Relaxed structures from a DFT study of interstitial O in amorphous In-Ga-Zn oxide (In:Ga:Zn = 1:3:6)

They can include metastable forms and reference structures, such as a clean host or a free molecule. Learned potentials proposed many of the starting structures, and made any amorphous part.

A periodic cell (Ga21In7O85Zn42), relaxed in r2SCAN:
155
Lattice="12.533 0 0 0 12.533 0 0 0 12.533" pbc="T T T"
Zn 12.197 8.698 0.115
Ga 12.252 5.512 0.239
Ga 5.7 9.846 0.18
Zn 10.642 2.546 0.257
O 1.506 5.102 0.277
Zn 8.141 0.564 0.366
Zn 9.821 10.394 0.44
In 8.237 4.445 0.494
Zn 2.676 11.132 0.562
O 6.178 4.859 0.692
O 3.72 7.474 0.87
O 8.185 9.516 0.941
O 11.715 10.49 0.896
O 11.273 4.242 1.134
O 8.513 2.465 1.225
O 11.557 1.179 1.283
O 11.974 7.079 1.25
Zn 4.732 0.877 1.525
Zn 2.567 6.056 1.496
O 1.877 9.685 1.612
O 6.683 0.246 1.67
O 8.675 5.9 1.935
O 5.135 10.041 1.906
O 3.077 12.48 1.893
Zn 5.308 4.13 2.199
Zn 10.363 6.67 2.304
Zn 0.259 10.413 2.498
In 3.469 8.846 2.623
Zn 7.298 1.819 2.663
O 5.155 2.331 2.748
Zn 8.152 8.919 2.732
O 3.786 5.13 2.777
Zn 6.085 11.405 2.91
Ga 11.353 0.759 3.032
Zn 11.956 3.997 2.952
Zn 0.263 7.4 3.057
O 10.008 8.422 3.099
O 9.764 12.389 3.144
O 2.046 6.911 3.27
O 0.296 12.185 3.347
Ga 2.134 12.378 3.452
Ga 7.846 5.912 3.574
O 11.594 5.887 3.701
O 6.326 4.935 3.837
O 11.211 2.413 3.905
O 1.152 3.945 3.867
O 7.365 7.61 3.937
O 7.502 10.431 3.895
O 0.055 9.147 3.966
Ga 2.409 5.213 4.069
Zn 4.947 6.262 4.114
O 4.512 8.152 4.246
O 5.13 0.066 4.321
Ga 4.322 1.762 4.312
O 2.532 1.375 4.4
O 2.629 10.812 4.384
Ga 9.031 11.391 4.414
O 7.664 2.148 4.484
Zn 9.477 2.614 4.612
O 9.054 4.804 4.575
Ga 10.852 8.878 4.616
Zn 1.088 2.534 5.149
Zn 6.58 3.526 5.263
In 6.435 8.926 5.308
Zn 1.311 9.782 5.377
Ga 11.38 5.895 5.513
O 10.149 10.324 5.472
O 4.753 2.971 5.613
O 3.413 5.487 5.596
Zn 3.887 11.466 5.677
Zn 6.488 12.466 5.665
O 9.487 5.552 5.774
O 11.302 7.668 5.947
Zn 3.614 7.488 6.042
O 8.384 12.138 5.974
O 5.557 10.657 6.167
O 0.047 1.321 6.343
O 5.541 7.311 6.403
O 12.121 4.629 6.513
O 2.122 8.447 6.549
O 9.517 2.741 6.677
Ga 3.781 3.878 6.909
O 7.104 4.583 6.854
O 7.836 9.319 6.911
O 2.022 3.271 6.966
O 0.295 10.518 6.97
O 3.466 0.212 7.067
Zn 11.461 2.781 7.071
Ga 8.894 4.403 7.189
Ga 9.278 10.672 7.247
O 6.442 1.004 7.308
Ga 12.227 12.255 7.303
Zn 11.723 8.825 7.386
Zn 2.004 1.382 7.524
Ga 6.089 5.995 7.471
In 8.529 0.93 7.598
O 10.456 12.193 7.798
Zn 6.477 10.556 7.888
Zn 0.851 4.528 8.014
Ga 4.804 0.933 8.092
O 4.547 5.18 8.104
Zn 1.71 9.225 8.181
O 10.092 9.307 8.325
O 4.226 2.62 8.463
Zn 8.376 8.31 8.461
O 8.049 11.484 8.63
O 0.759 0.447 8.729
O 9.413 5.126 8.785
O 11.969 3.392 8.874
O 7.035 6.775 8.894
O 5.242 9.672 9.008
O 0.041 8.311 9.057
O 9.252 1.675 9.331
O 1.618 5.688 9.376
Zn 3.497 6.091 9.483
O 2.376 10.302 9.521
Zn 5.081 3.72 9.738
O 4.709 12.434 9.696
Zn 0.2 1.992 9.947
O 7.011 3.883 9.906
Ga 7.952 5.471 9.869
Zn 10.346 0.166 10.011
Zn 11.042 9.46 10.034
Ga 4.09 10.655 9.968
Zn 1.032 11.52 10.005
Zn 10.772 4.331 10.061
Zn 5.983 8.281 10.073
Ga 0.473 6.923 10.191
O 7.909 9.012 10.208
O 11.688 11.238 10.441
Ga 8.187 2.553 10.481
O 4.208 7.47 10.541
Zn 8.036 10.964 10.53
O 1.852 2.578 10.68
O 4.128 4.798 11.02
O 11.763 5.765 10.991
Ga 5.672 0.314 11.242
O 11.395 1.423 11.191
O 7.151 1.349 11.325
Zn 2.275 4.272 11.289
O 9.447 3.579 11.414
Zn 2.644 1.212 11.623
O 8.234 6.056 11.553
O 1.101 7.956 11.579
O 10.413 8.758 11.722
O 6.415 11.2 11.662
Zn 2.922 8.423 11.787
O 3.947 10.166 11.821
O 9.292 11.918 11.818
O 1.547 12.171 11.843
In 8.429 8.049 12.003
O 4.41 1.17 12.205
In 5.094 6.323 12.241
O 6.236 8.139 12.161
In 12.016 12.315 12.369

A periodic cell (Ga21In7O85Zn42), relaxed in HSE06:
155
Lattice="12.533 0 0 0 12.533 0 0 0 12.533" pbc="T T T"
Zn 12.178 8.683 0.108
Ga 12.264 5.513 0.236
Ga 5.67 9.844 0.162
Zn 10.64 2.553 0.263
O 1.514 5.113 0.284
Zn 8.117 0.565 0.351
Zn 9.83 10.387 0.407
In 8.218 4.451 0.483
Zn 2.679 11.129 0.579
O 6.17 4.874 0.68
O 3.726 7.467 0.86
O 8.22 9.481 0.939
O 11.722 10.487 0.887
O 11.304 4.236 1.131
O 8.492 2.477 1.201
O 11.528 1.159 1.28
O 11.975 7.071 1.252
Zn 4.736 0.896 1.524
Zn 2.572 6.059 1.509
O 1.902 9.685 1.639
O 6.679 0.246 1.673
O 8.683 5.863 1.942
O 5.13 10.039 1.889
O 3.082 12.493 1.895
Zn 5.308 4.15 2.204
Zn 10.371 6.636 2.31
Zn 0.268 10.416 2.495
In 3.493 8.823 2.602
Zn 7.299 1.825 2.654
O 5.16 2.345 2.747
Zn 8.165 8.911 2.736
O 3.79 5.142 2.785
Zn 6.092 11.395 2.903
Ga 11.352 0.754 3.031
Zn 11.975 3.985 2.955
Zn 0.26 7.399 3.065
O 9.997 8.369 3.132
O 9.78 12.375 3.17
O 2.04 6.904 3.27
O 0.309 12.198 3.319
Ga 2.14 12.394 3.452
Ga 7.849 5.915 3.572
O 11.606 5.875 3.711
O 6.336 4.937 3.832
O 11.21 2.404 3.897
O 1.17 3.946 3.87
O 7.342 7.605 3.926
O 7.508 10.425 3.892
O 0.04 9.151 3.963
Ga 2.416 5.217 4.069
Zn 4.955 6.256 4.149
O 4.507 8.156 4.236
O 5.142 0.075 4.319
Ga 4.338 1.768 4.309
O 2.55 1.387 4.392
O 2.609 10.852 4.411
Ga 9.031 11.381 4.424
O 7.675 2.16 4.471
Zn 9.486 2.619 4.627
O 9.056 4.83 4.594
Ga 10.85 8.865 4.623
Zn 1.115 2.54 5.158
Zn 6.588 3.53 5.257
In 6.437 8.918 5.302
Zn 1.3 9.795 5.375
Ga 11.382 5.889 5.516
O 10.135 10.302 5.475
O 4.761 2.975 5.613
O 3.415 5.493 5.593
Zn 3.895 11.478 5.678
Zn 6.489 12.458 5.673
O 9.493 5.537 5.775
O 11.315 7.659 5.946
Zn 3.603 7.497 6.025
O 8.386 12.133 5.977
O 5.56 10.644 6.149
O 0.059 1.319 6.354
O 5.544 7.292 6.373
O 12.121 4.625 6.512
O 2.135 8.479 6.549
O 9.516 2.739 6.691
Ga 3.793 3.867 6.916
O 7.11 4.589 6.851
O 7.829 9.309 6.903
O 2.037 3.268 6.974
O 0.278 10.524 6.975
O 3.477 0.223 7.072
Zn 11.465 2.782 7.083
Ga 8.892 4.4 7.192
Ga 9.271 10.669 7.247
O 6.449 0.987 7.32
Ga 12.217 12.258 7.315
Zn 11.708 8.822 7.385
Zn 1.995 1.366 7.516
Ga 6.089 5.995 7.462
In 8.529 0.913 7.605
O 10.447 12.19 7.79
Zn 6.473 10.542 7.873
Zn 0.854 4.529 8.01
Ga 4.81 0.94 8.096
O 4.552 5.181 8.097
Zn 1.685 9.247 8.178
O 10.082 9.307 8.321
O 4.247 2.625 8.465
Zn 8.373 8.308 8.454
O 8.046 11.472 8.621
O 0.747 0.452 8.735
O 9.406 5.13 8.783
O 11.974 3.398 8.883
O 7.034 6.768 8.884
O 5.241 9.683 9.015
O 0.034 8.318 9.055
O 9.233 1.665 9.331
O 1.613 5.726 9.339
Zn 3.493 6.077 9.484
O 2.375 10.331 9.503
Zn 5.093 3.729 9.74
O 4.711 12.437 9.695
O 7.019 3.888 9.908
Ga 7.951 5.473 9.868
Zn 10.331 0.169 10.042
Zn 0.2 2 9.962
Zn 11.048 9.468 10.023
Ga 4.083 10.665 9.96
Zn 1.028 11.533 10.018
Zn 10.771 4.35 10.058
Zn 5.975 8.28 10.064
Ga 0.474 6.93 10.185
O 7.899 9.004 10.201
Ga 8.187 2.556 10.481
O 4.212 7.457 10.539
Zn 8.005 10.957 10.522
O 11.684 11.243 10.455
O 1.84 2.572 10.729
O 4.133 4.803 11.022
O 11.778 5.769 10.992
Ga 5.662 0.319 11.239
O 11.394 1.42 11.203
O 7.14 1.352 11.308
Zn 2.306 4.247 11.338
O 9.435 3.592 11.41
O 8.227 6.066 11.549
O 1.096 7.965 11.568
Zn 2.629 1.205 11.67
O 10.406 8.75 11.7
O 6.394 11.204 11.664
Zn 2.922 8.411 11.776
O 3.932 10.165 11.809
O 9.268 11.909 11.803
O 1.537 12.165 11.864
In 8.423 8.054 11.986
O 4.411 1.179 12.202
In 5.098 6.334 12.234
O 6.23 8.147 12.154
In 12.02 12.316 12.376

A periodic cell (Ga21In7O85Zn42, charge -1, net moment 1 μB), relaxed in r2SCAN:
155
Lattice="12.533 0 0 0 12.533 0 0 0 12.533" pbc="T T T"
Zn 12.203 8.675 0.072
Zn 10.756 2.596 0.17
Ga 12.362 5.533 0.24
Ga 5.668 9.84 0.156
Zn 8.18 0.593 0.436
O 1.622 5.141 0.387
In 8.197 4.43 0.538
Zn 2.637 11.106 0.527
Zn 9.783 10.337 0.554
O 6.14 4.871 0.75
O 3.76 7.513 0.89
O 11.692 10.446 0.856
O 8.168 9.43 0.977
O 11.404 4.225 1.1
O 11.443 1.139 1.209
O 12.034 7.092 1.246
O 8.412 2.476 1.29
Zn 4.754 0.881 1.511
Zn 2.661 6.11 1.616
O 1.871 9.674 1.579
O 6.677 0.244 1.71
O 3.038 12.53 1.809
O 5.11 10.069 1.879
O 8.717 5.859 1.975
Zn 10.406 6.661 2.247
Zn 5.363 4.168 2.328
Zn 0.257 10.45 2.43
Zn 7.253 1.829 2.732
In 3.449 8.911 2.665
O 5.112 2.342 2.759
Zn 8.09 8.799 2.753
O 3.932 5.291 2.945
Zn 6.088 11.384 2.912
Ga 11.305 0.776 2.98
Zn 12.016 4.04 2.964
Zn 0.274 7.379 3.134
O 9.947 8.357 3.144
O 9.771 12.303 3.1
O 2.085 6.982 3.343
O 0.282 12.226 3.266
Ga 2.116 12.408 3.388
Ga 8.044 5.801 3.705
O 11.606 5.9 3.67
O 11.211 2.427 3.844
O 1.259 3.982 3.81
O 6.467 4.87 3.911
O 7.251 7.477 3.919
O 0.048 9.205 3.892
O 7.486 10.373 3.896
Zn 5.288 6.46 4.031
Ga 2.475 5.28 4.156
O 5.109 0.065 4.316
Ga 4.294 1.765 4.329
O 4.542 8.256 4.27
O 2.627 10.824 4.298
O 2.506 1.37 4.383
Ga 9.011 11.365 4.401
O 7.697 2.135 4.54
Zn 9.491 2.788 4.605
O 9.326 4.84 4.646
Ga 10.874 8.889 4.59
Zn 1.067 2.581 5.104
In 6.44 8.937 5.341
Zn 1.299 9.785 5.322
Zn 6.57 3.467 5.354
Ga 11.032 5.856 5.449
O 10.122 10.304 5.466
O 4.697 3.001 5.618
Zn 3.861 11.425 5.652
Zn 6.457 12.447 5.669
O 3.214 5.498 5.809
O 11.494 7.656 5.812
Zn 3.623 7.448 6.014
O 8.358 12.118 5.964
O 5.543 10.669 6.198
O 0.036 1.312 6.286
O 5.581 7.189 6.301
O 11.969 4.598 6.378
O 9.387 6.121 6.419
O 2.26 8.598 6.51
O 9.51 2.792 6.685
O 1.957 3.254 6.936
Ga 3.707 3.906 6.924
O 7.101 4.482 6.948
O 7.804 9.331 6.929
O 0.272 10.51 6.919
O 3.446 0.195 7.033
Zn 11.451 2.773 7.048
Ga 8.933 4.498 7.188
Ga 9.257 10.686 7.243
Ga 12.231 12.25 7.24
O 6.407 1.026 7.286
Zn 11.679 8.733 7.336
Zn 1.975 1.369 7.449
In 8.5 0.998 7.527
Ga 6.101 5.937 7.467
O 10.452 12.23 7.736
Zn 0.763 4.633 7.826
Zn 6.48 10.577 7.933
Ga 4.767 0.927 8.076
Zn 1.655 9.264 8.133
O 4.569 5.14 8.15
O 10.078 9.293 8.274
Zn 8.384 8.252 8.42
O 4.142 2.593 8.472
O 8.066 11.511 8.638
O 0.742 0.455 8.693
O 12.016 3.418 8.836
O 9.377 4.986 8.925
O 7.034 6.745 8.896
O 0.002 8.348 9.035
O 5.222 9.639 8.988
O 1.589 5.835 9.103
O 9.216 1.69 9.291
Zn 3.44 6.045 9.501
O 2.35 10.331 9.484
Zn 5.06 3.691 9.71
O 4.749 12.399 9.661
Zn 10.433 0.237 9.799
Zn 0.288 2.048 9.912
Ga 7.907 5.426 9.911
Ga 4.068 10.638 9.932
O 6.959 3.846 10.029
Zn 10.998 9.443 10.004
Zn 0.997 11.533 9.985
Zn 10.81 4.297 10.081
Ga 0.49 6.926 10.117
Zn 5.98 8.262 10.053
O 7.925 9.022 10.168
O 11.626 11.241 10.34
Ga 8.198 2.534 10.507
O 4.203 7.426 10.542
Zn 8.107 10.992 10.56
O 1.828 2.525 10.901
O 4.128 4.776 11.03
O 11.87 5.717 10.984
O 11.413 1.437 11.084
Ga 5.695 0.285 11.223
O 7.203 1.276 11.333
O 9.449 3.55 11.472
O 1.112 7.936 11.529
Zn 2.421 4.125 11.558
O 8.165 6.041 11.593
O 10.408 8.72 11.695
O 6.433 11.17 11.651
Zn 2.592 1.091 11.785
Zn 2.929 8.391 11.794
O 3.928 10.164 11.789
O 9.332 11.889 11.942
O 1.428 12.105 11.853
In 8.418 8.046 11.963
O 6.226 8.15 12.122
O 4.422 1.142 12.177
In 5.104 6.322 12.246
In 11.831 12.267 12.28

A periodic cell (Ga21In7O85Zn42, charge -1, net moment 1 μB), relaxed in HSE06:
155
Lattice="12.533 0 0 0 12.533 0 0 0 12.533" pbc="T T T"
Zn 12.18 8.661 0.071
Ga 5.641 9.837 0.14
Zn 10.75 2.594 0.178
Ga 12.364 5.531 0.24
Zn 8.152 0.595 0.41
O 1.621 5.151 0.378
In 8.181 4.437 0.528
Zn 9.794 10.344 0.484
Zn 2.649 11.111 0.547
O 6.133 4.888 0.73
O 11.701 10.45 0.847
O 3.757 7.506 0.879
O 8.21 9.404 0.97
O 11.427 4.215 1.099
O 11.412 1.119 1.212
O 12.029 7.081 1.248
O 8.391 2.488 1.263
Zn 4.756 0.897 1.514
Zn 2.656 6.108 1.616
O 1.894 9.683 1.608
O 6.674 0.244 1.708
O 3.044 0.007 1.82
O 5.107 10.065 1.866
O 8.723 5.83 1.977
Zn 5.362 4.183 2.317
Zn 10.413 6.627 2.264
Zn 0.258 10.447 2.436
In 3.469 8.888 2.642
Zn 7.26 1.832 2.722
O 5.115 2.356 2.756
Zn 8.113 8.8 2.754
O 3.934 5.298 2.939
Zn 6.098 11.375 2.904
Ga 11.304 0.769 2.985
Zn 12.031 4.022 2.967
Zn 0.272 7.378 3.141
O 9.784 12.294 3.132
O 9.944 8.306 3.179
O 0.292 12.235 3.243
O 2.08 6.969 3.338
Ga 2.12 12.417 3.395
Ga 8.047 5.805 3.703
O 11.622 5.884 3.679
O 11.209 2.417 3.841
O 1.275 3.976 3.811
O 6.474 4.874 3.896
O 7.246 7.476 3.913
O 0.035 9.202 3.898
O 7.495 10.368 3.894
Zn 5.294 6.459 4.035
Ga 2.483 5.276 4.15
O 5.125 0.077 4.312
Ga 4.306 1.77 4.323
O 4.539 8.257 4.255
O 2.61 10.857 4.328
O 2.521 1.379 4.38
Ga 9.015 11.355 4.416
O 7.702 2.141 4.528
Zn 9.496 2.794 4.62
Ga 10.871 8.873 4.602
O 9.322 4.86 4.663
Zn 1.091 2.583 5.117
Zn 6.577 3.475 5.338
In 6.445 8.93 5.33
Zn 1.293 9.798 5.327
Ga 11.05 5.846 5.452
O 10.114 10.283 5.474
O 4.707 2.998 5.617
Zn 3.875 11.443 5.65
Zn 6.467 12.454 5.673
O 3.225 5.494 5.795
O 11.494 7.645 5.821
Zn 3.611 7.452 5.996
O 8.368 12.115 5.972
O 5.553 10.662 6.173
O 0.043 1.307 6.305
O 5.579 7.194 6.289
O 11.975 4.592 6.386
O 9.402 6.103 6.418
O 2.259 8.607 6.511
O 9.506 2.784 6.701
O 1.972 3.252 6.945
Ga 3.719 3.903 6.919
O 7.101 4.498 6.934
O 7.8 9.321 6.919
O 0.259 10.517 6.929
O 3.461 0.205 7.038
Zn 11.452 2.773 7.061
Ga 8.926 4.488 7.188
Ga 9.254 10.681 7.248
O 6.421 1.009 7.302
Zn 11.67 8.737 7.337
Ga 12.219 12.253 7.265
Zn 1.973 1.357 7.446
In 8.509 0.976 7.544
Ga 6.1 5.945 7.456
Zn 0.769 4.622 7.838
O 10.445 12.22 7.756
Zn 6.474 10.564 7.909
Ga 4.776 0.937 8.077
O 4.57 5.148 8.137
Zn 1.645 9.275 8.13
O 10.071 9.292 8.277
Zn 8.376 8.259 8.42
O 4.166 2.602 8.467
O 8.059 11.495 8.629
O 0.741 0.458 8.702
O 12.015 3.42 8.849
O 9.367 4.989 8.918
O 7.028 6.74 8.889
O 0.003 8.343 9.03
O 5.225 9.656 8.998
O 1.587 5.841 9.113
O 9.198 1.67 9.306
Zn 3.443 6.044 9.491
O 2.354 10.348 9.47
Zn 5.067 3.709 9.708
O 4.741 12.409 9.664
Zn 10.396 0.214 9.866
Zn 0.276 2.044 9.924
Ga 7.905 5.431 9.907
Ga 4.064 10.652 9.927
O 6.964 3.854 10.023
Zn 5.971 8.263 10.047
Zn 11.014 9.449 9.995
Zn 1.004 11.542 9.996
Zn 10.802 4.317 10.078
Ga 0.487 6.93 10.118
O 7.912 9.008 10.171
O 11.639 11.239 10.372
Ga 8.192 2.54 10.506
O 4.203 7.423 10.54
Zn 8.059 10.976 10.546
O 1.809 2.534 10.924
O 4.127 4.788 11.026
O 11.871 5.726 10.988
O 11.415 1.426 11.107
Ga 5.68 0.294 11.222
O 7.177 1.292 11.319
O 9.438 3.556 11.47
O 1.102 7.947 11.522
Zn 2.423 4.135 11.553
O 8.17 6.049 11.585
O 10.399 8.719 11.676
O 6.405 11.177 11.653
Zn 2.586 1.114 11.809
Zn 2.923 8.385 11.782
O 3.914 10.163 11.78
O 9.3 11.89 11.892
O 1.445 12.111 11.865
In 8.413 8.044 11.956
O 6.219 8.154 12.122
O 4.418 1.147 12.182
In 5.098 6.332 12.237
In 11.877 12.275 12.298

A periodic cell (Ga21In7O85Zn42, charge -1, net moment 1 μB), relaxed in HSE06:
155
Lattice="12.533 0 0 0 12.533 0 0 0 12.533" pbc="T T T"
Zn 10.854 2.599 0.116
Zn 12.169 8.61 0.088
Ga 12.389 5.543 0.229
Ga 5.67 9.872 0.173
O 1.652 5.137 0.362
Zn 8.212 0.579 0.503
Zn 9.794 10.307 0.467
Zn 2.629 11.09 0.55
In 8.258 4.479 0.657
O 9.256 6.342 0.746
O 3.843 7.44 0.898
O 11.703 10.411 0.861
O 6.255 4.921 0.974
O 8.212 9.416 1
O 11.531 4.166 1.077
O 11.396 1.076 1.188
O 12.058 7.048 1.29
Zn 4.658 0.906 1.52
O 8.5 2.5 1.478
Zn 2.732 6.047 1.607
O 1.885 9.67 1.645
O 6.612 0.226 1.688
O 5.084 10.087 1.883
O 2.998 12.511 1.85
Zn 10.378 6.41 2.315
Zn 5.467 4.201 2.53
Zn 0.234 10.406 2.466
In 3.487 8.834 2.591
Zn 7.05 1.74 2.769
O 5.044 2.352 2.788
O 8.997 5.003 2.809
Zn 8.132 8.791 2.765
Zn 12.172 3.955 2.935
Zn 6.076 11.365 2.93
Ga 11.29 0.749 2.971
O 3.955 5.275 3
Zn 0.275 7.369 3.097
O 9.762 12.268 3.09
O 2.073 6.92 3.322
O 9.88 8.086 3.261
O 0.259 12.202 3.27
Zn 9.31 2.994 3.372
Ga 2.086 12.39 3.426
O 11.123 2.459 3.659
O 11.671 5.812 3.711
O 1.312 3.9 3.912
O 7.234 7.49 3.948
O 12.504 9.147 3.934
O 7.486 10.37 3.91
Zn 5.267 6.491 4.088
O 6.458 4.939 4.168
Ga 2.476 5.257 4.161
Ga 8.068 5.846 4.175
O 4.506 8.289 4.258
O 5.165 0.083 4.352
O 2.52 1.329 4.429
Ga 4.287 1.743 4.38
O 7.786 2.334 4.389
O 2.579 10.869 4.395
Ga 9.011 11.375 4.418
Ga 10.797 8.815 4.619
Zn 1.142 2.503 5.248
In 6.423 8.955 5.34
Zn 1.236 9.826 5.339
Zn 6.598 3.374 5.455
Ga 11.155 5.874 5.469
O 10.096 10.272 5.455
O 9.28 5.584 5.61
O 4.688 2.982 5.665
Zn 3.843 11.452 5.703
Zn 6.466 12.384 5.746
O 3.18 5.514 5.819
O 11.302 7.642 5.946
Zn 3.543 7.498 5.973
O 8.373 12.116 5.982
O 12.411 1.354 6.223
O 5.528 10.653 6.228
O 5.494 7.235 6.28
O 11.953 4.669 6.508
O 2.144 8.575 6.517
O 9.45 2.811 6.842
Ga 3.673 3.955 6.888
O 7.074 4.567 6.946
O 7.805 9.296 6.919
O 0.256 10.584 6.945
Zn 11.368 2.813 7.005
O 1.96 3.251 7.027
O 3.536 0.204 7.104
Ga 8.901 4.51 7.116
Ga 12.231 12.348 7.24
O 6.486 1.114 7.252
Ga 9.251 10.695 7.258
Ga 6.012 5.975 7.427
Zn 11.711 8.84 7.359
In 8.582 1.023 7.532
Zn 2.236 1.473 7.816
O 10.452 12.232 7.769
Zn 0.749 4.611 7.941
Zn 6.479 10.497 7.955
Ga 4.898 0.911 8.101
O 4.545 5.093 8.15
Zn 1.688 9.321 8.153
O 10.076 9.313 8.29
O 4.085 2.495 8.53
Zn 8.386 8.275 8.46
O 8.045 11.457 8.639
O 0.767 0.531 8.687
O 9.345 5.221 8.793
O 6.969 6.791 8.792
O 11.925 3.456 8.87
O 0.048 8.378 9.045
O 5.227 9.619 9.052
O 1.621 5.824 9.185
O 9.115 1.544 9.419
O 2.409 10.459 9.424
Zn 3.481 5.996 9.562
Zn 5.056 3.638 9.701
O 4.884 12.405 9.691
O 6.984 3.743 9.792
Ga 7.782 5.403 9.761
Zn 10.371 0.17 9.905
Zn 0.214 2.097 9.922
Zn 10.73 4.45 10.029
Zn 11.013 9.44 10.011
Ga 4.111 10.675 9.971
Zn 1.001 11.576 9.967
Ga 0.523 6.963 10.137
Zn 6.012 8.239 10.101
O 7.95 8.955 10.231
O 11.655 11.236 10.37
Ga 8.178 2.546 10.555
O 4.274 7.354 10.589
Zn 8.069 10.923 10.562
O 1.832 2.556 10.828
O 11.864 5.778 10.986
O 11.423 1.415 11.118
O 4.229 4.717 11.083
Ga 5.737 0.333 11.296
O 7.582 6.029 11.432
O 9.396 3.641 11.48
O 7.151 1.439 11.551
Zn 2.474 4.12 11.553
O 1.151 7.955 11.551
Zn 2.561 1.115 11.728
O 10.401 8.706 11.675
O 6.44 11.205 11.685
Zn 3.006 8.307 11.818
O 3.923 10.156 11.802
O 9.308 11.887 11.907
O 1.447 12.107 11.855
In 8.419 7.933 12.036
O 4.373 1.117 12.181
In 5.318 6.271 12.237
O 6.232 8.21 12.183
In 11.88 12.232 12.302

A periodic cell (Ga21In7O85Zn42, charge -2), relaxed in r2SCAN:
155
Lattice="12.533 0 0 0 12.533 0 0 0 12.533" pbc="T T T"
Zn 10.812 2.602 0.13
Zn 12.212 8.64 0.075
Ga 12.344 5.563 0.238
O 1.616 5.125 0.356
Ga 6.141 9.844 0.366
Zn 9.767 10.277 0.45
Zn 8.273 0.615 0.526
Zn 2.683 11.088 0.502
In 8.342 4.555 0.743
O 9.249 6.418 0.735
O 3.855 7.412 0.899
O 11.68 10.415 0.879
O 6.285 4.901 1.032
O 8.06 9.512 0.971
O 11.485 4.179 1.081
O 11.427 1.107 1.202
O 12.097 7.091 1.272
Zn 4.668 0.882 1.503
O 8.538 2.466 1.479
Zn 2.714 6.038 1.584
O 1.895 9.689 1.625
O 6.619 0.209 1.679
O 3.018 12.483 1.85
O 5.184 10.063 1.909
Zn 10.308 6.513 2.29
In 3.519 8.838 2.544
Zn 0.249 10.402 2.452
Zn 5.468 4.177 2.553
Zn 7.062 1.749 2.74
Zn 8.109 8.797 2.747
O 5.034 2.328 2.781
Zn 12.093 4 2.946
O 9.003 4.882 2.915
Ga 11.295 0.76 2.982
O 3.931 5.244 2.99
Zn 6.043 11.41 2.986
Zn 0.266 7.376 3.082
O 9.748 12.289 3.071
O 9.912 8.263 3.171
O 2.068 6.927 3.312
O 0.253 12.19 3.286
Ga 2.086 12.376 3.418
Zn 9.291 2.975 3.46
O 11.124 2.458 3.705
O 11.616 5.862 3.696
O 1.25 3.92 3.918
O 7.257 7.466 3.924
O 0.003 9.159 3.936
O 7.485 10.376 3.91
Ga 2.445 5.26 4.147
Zn 5.245 6.477 4.066
O 6.407 4.917 4.222
Ga 8.045 5.786 4.181
O 4.512 8.281 4.243
O 5.134 0.075 4.372
O 2.489 1.337 4.411
Ga 4.262 1.742 4.375
O 7.739 2.249 4.422
O 2.598 10.857 4.393
Ga 9.006 11.391 4.409
Ga 10.812 8.867 4.601
Zn 1.104 2.505 5.232
In 6.428 8.947 5.325
Zn 1.251 9.825 5.335
Zn 6.582 3.321 5.491
Ga 11.127 5.9 5.463
O 10.119 10.32 5.461
O 4.657 2.978 5.668
O 9.253 5.633 5.654
Zn 3.832 11.44 5.725
Zn 6.461 12.401 5.745
O 3.155 5.525 5.811
O 11.279 7.676 5.932
Zn 3.544 7.502 5.96
O 8.361 12.12 5.984
O 12.389 1.36 6.212
O 5.528 10.654 6.235
O 5.483 7.232 6.273
O 11.932 4.694 6.51
O 2.129 8.553 6.514
O 9.449 2.819 6.805
Ga 3.641 3.973 6.872
O 7.813 9.294 6.913
O 0.267 10.588 6.937
Zn 11.366 2.825 6.998
O 1.931 3.258 7.023
O 7.06 4.536 6.956
O 3.526 0.213 7.096
Ga 8.895 4.516 7.124
O 6.475 1.15 7.236
Ga 12.237 12.353 7.237
Ga 9.255 10.694 7.25
Ga 6.001 5.963 7.412
Zn 11.726 8.85 7.353
In 8.577 1.037 7.532
O 10.454 12.238 7.77
Zn 2.244 1.496 7.853
Zn 0.73 4.626 7.942
Zn 6.473 10.485 7.965
Ga 4.898 0.894 8.109
O 4.533 5.076 8.148
Zn 1.709 9.326 8.149
O 10.081 9.31 8.288
Zn 8.383 8.253 8.449
O 4.048 2.465 8.546
O 8.042 11.455 8.634
O 0.761 0.543 8.687
O 9.329 5.202 8.812
O 6.975 6.787 8.759
O 11.906 3.465 8.867
O 0.057 8.389 9.042
O 5.226 9.584 9.044
O 1.626 5.813 9.185
O 9.128 1.553 9.423
O 2.436 10.513 9.359
Zn 3.485 5.986 9.575
Zn 5.03 3.597 9.716
O 6.961 3.668 9.732
Ga 7.726 5.354 9.732
O 4.934 12.374 9.681
Zn 10.39 0.181 9.886
Zn 0.197 2.103 9.918
Zn 11.015 9.451 10.007
Ga 4.129 10.644 10.008
Zn 1.017 11.575 9.966
Zn 10.715 4.443 10.057
Ga 0.546 6.975 10.146
Zn 6.023 8.247 10.146
O 7.985 8.931 10.235
O 11.665 11.247 10.349
Zn 8.126 10.916 10.541
Ga 8.176 2.544 10.576
O 4.295 7.33 10.593
O 1.844 2.548 10.778
O 11.861 5.794 10.976
O 11.411 1.429 11.121
O 4.21 4.676 11.091
Ga 5.77 0.289 11.303
O 7.448 5.953 11.387
O 9.401 3.646 11.483
Zn 2.433 4.121 11.541
O 1.198 7.983 11.539
O 7.17 1.416 11.572
Zn 2.581 1.104 11.677
O 10.412 8.763 11.691
O 6.501 11.166 11.657
Zn 3.074 8.349 11.823
O 3.913 10.169 11.797
O 9.342 11.895 11.925
O 1.44 12.12 11.85
In 8.47 7.812 11.999
O 4.385 1.089 12.161
In 5.349 6.218 12.238
O 6.277 8.162 12.189
In 11.862 12.236 12.309
